Relaxed crystal structures

Cs2CdPdCl6 (I4/mmm), relaxed in r2SCAN+rVV10:
{"group": "I4/mmm", "cell": {"a": 7.168, "c": 10.929}, "sites": [["Cs", "4d", 0, 0.5, 0.25], ["Pd", "2a", 0, 0, 0], ["Cd", "2b", 0, 0, 0.5], ["Cl", "4e", 0, 0, 0.2785], ["Cl", "8h", 0.2298, 0.2298, 0]]}

Cs2PdICl5 (I4mm), relaxed in r2SCAN+rVV10:
{"group": "I4mm", "cell": {"a": 8.024, "c": 8.414}, "sites": [["Cs", "4b", 0, 0.5, 0.25], ["Pd", "2a", 0, 0, 0.0091], ["I", "2a", 0, 0, 0.3412], ["Cl", "2a", 0, 0, 0.6439], ["Cl", "8c", 0.2036, 0.2036, 0.0028]]}

Rb2PdICl5 (I4mm), relaxed in r2SCAN+rVV10:
{"group": "I4mm", "cell": {"a": 7.841, "c": 8.236}, "sites": [["Rb", "4b", 0, 0.5, 0.25], ["Pd", "2a", 0, 0, 0.0071], ["I", "2a", 0, 0, 0.341], ["Cl", "2a", 0, 0, 0.6536], ["Cl", "8c", 0.2082, 0.2082, 0.0028]]}

Rb2HgPdCl6 (I4/m), relaxed in r2SCAN+rVV10:
{"group": "I4/m", "cell": {"a": 7.162, "c": 10.816}, "sites": [["Rb", "4d", 0, 0.5, 0.25], ["Hg", "2a", 0, 0, 0], ["Pd", "2b", 0, 0, 0.5], ["Cl", "4e", 0, 0, 0.2202], ["Cl", "8h", 0.221, 0.3362, 0]]}
